Relaxed structures: P63/mmc Co(10-10) on R-3c InF3(10-14)

4 cells of Co(10-10) on 1 of InF3(10-14), with [1-210] along [1-210]; the film is strained by +3.0% and −4.2% in the plane and +0.6% along its normal. The learned potential PET-MAD placed the film on the substrate, for up to three pairs of terminations. DFT then relaxed up to 6 Å on each side of the interface, with the rest of the substrate held and the rest of the film rigid, and the same atoms of each slab alone.

The interface (Co48F42In14), relaxed in r2SCAN+rVV10:
104
Lattice="5.0827 0 0 0 7.6715 0 0 0 46.08" pbc="T T F"
F 1.116 3.408 7.007
F 3.954 7.295 7.044
In 0.065 2.79 8.511
In 5.019 6.635 8.522
F 0.828 0.858 8.641
F 4.273 4.696 8.616
F 3.441 2.084 9.429
F 1.65 5.92 9.428
F 0.933 3.143 10.366
F 4.158 6.971 10.381
In 2.567 2.33 11.334
In 2.513 6.166 11.336
F 1.75 0.426 11.357
F 3.331 4.262 11.352
F 4.245 1.588 12.279
F 0.838 5.421 12.279
F 1.673 2.641 13.192
F 3.409 6.476 13.192
In 0 1.873 14.16
F 4.277 3.791 14.16
In 0 5.709 14.16
F 0.805 7.627 14.16
F 3.409 1.105 15.128
F 1.673 4.941 15.128
F 0.868 2.172 16.027
F 4.215 6.008 16.027
In 2.541 1.405 16.995
F 3.347 3.323 16.995
In 2.541 5.24 16.995
F 1.736 7.158 16.995
F 4.215 0.637 17.963
F 0.868 4.473 17.963
F 1.673 1.704 18.861
F 3.409 5.54 18.861
In 0 0.936 19.829
F 4.277 2.854 19.829
In 0 4.772 19.829
F 0.805 6.69 19.829
F 3.409 0.169 20.797
F 1.673 4.004 20.797
F 0.92 1.229 21.67
F 4.165 5.065 21.672
In 2.606 0.472 22.666
F 3.309 2.42 22.68
In 2.479 4.307 22.665
F 1.777 6.256 22.681
F 0.738 3.744 23.676
F 4.348 7.582 23.676
F 1.737 0.809 24.503
F 3.351 4.642 24.5
In 0.101 0.18 25.584
F 4.069 2.033 25.551
In 4.986 4.017 25.584
F 1.019 5.869 25.551
F 1.681 2.922 26.032
F 3.409 6.753 26.028
Co 1.302 1.984 27.688
Co 3.84 2.059 27.68
Co 3.781 5.82 27.688
Co 1.244 5.896 27.681
Co 0.046 0.127 28.357
Co 2.586 0.108 28.378
Co 2.497 3.944 28.377
Co 5.037 3.963 28.357
Co 2.55 2.021 29.774
Co 5.077 2.026 29.791
Co 0.005 5.862 29.791
Co 2.533 5.857 29.774
Co 1.276 0.113 30.472
Co 3.821 0.097 30.475
Co 1.262 3.933 30.475
Co 3.807 3.948 30.472
Co 1.272 2.023 31.926
Co 3.811 2.023 31.926
Co 1.271 5.859 31.926
Co 3.81 5.859 31.927
Co 0.003 0.104 32.61
Co 2.545 0.105 32.614
Co 2.538 3.941 32.614
Co 5.08 3.94 32.61
Co 0 2.022 34.048
Co 2.541 2.022 34.048
Co 0 5.857 34.048
Co 2.541 5.857 34.048
Co 1.27 0.104 34.764
Co 3.812 0.104 34.764
Co 1.27 3.94 34.764
Co 3.812 3.94 34.764
Co 1.27 2.022 36.197
Co 3.812 2.022 36.197
Co 1.27 5.857 36.197
Co 3.812 5.857 36.197
Co 0 0.104 36.913
Co 2.541 0.104 36.913
Co 0 3.94 36.913
Co 2.541 3.94 36.913
Co 0 2.022 38.346
Co 2.541 2.022 38.346
Co 0 5.857 38.346
Co 2.541 5.857 38.346
Co 1.27 0.104 39.063
Co 3.812 0.104 39.063
Co 1.27 3.94 39.063
Co 3.812 3.94 39.063

The strained slab of P63/mmc Co(10-10) alone (Co48), relaxed in r2SCAN+rVV10:
48
Lattice="5.0827 0 0 0 7.6715 0 0 0 25.6" pbc="T T F"
Co 1.271 2.019 7.188
Co 3.812 2.019 7.188
Co 1.271 5.855 7.188
Co 3.812 5.855 7.188
Co 0 0.101 7.784
Co 2.542 0.101 7.784
Co 0 3.937 7.784
Co 2.542 3.937 7.784
Co 0 2.019 9.248
Co 2.542 2.019 9.248
Co 0 5.855 9.248
Co 2.542 5.855 9.248
Co 1.271 0.101 9.92
Co 3.812 0.101 9.92
Co 1.271 3.937 9.92
Co 3.812 3.937 9.92
Co 1.271 2.019 11.394
Co 3.812 2.019 11.394
Co 1.271 5.855 11.394
Co 3.812 5.855 11.394
Co 0 0.101 12.071
Co 2.542 0.101 12.071
Co 0 3.937 12.071
Co 2.542 3.937 12.071
Co 0 2.019 13.516
Co 2.542 2.019 13.516
Co 0 5.855 13.516
Co 2.542 5.855 13.516
Co 1.271 0.101 14.233
Co 3.812 0.101 14.233
Co 1.271 3.937 14.233
Co 3.812 3.937 14.233
Co 1.271 2.019 15.665
Co 3.812 2.019 15.665
Co 1.271 5.855 15.665
Co 3.812 5.855 15.665
Co 0 0.101 16.382
Co 2.542 0.101 16.382
Co 0 3.937 16.382
Co 2.542 3.937 16.382
Co 0 2.019 17.814
Co 2.542 2.019 17.814
Co 0 5.855 17.814
Co 2.542 5.855 17.814
Co 1.271 0.101 18.531
Co 3.812 0.101 18.531
Co 1.271 3.937 18.531
Co 3.812 3.937 18.531
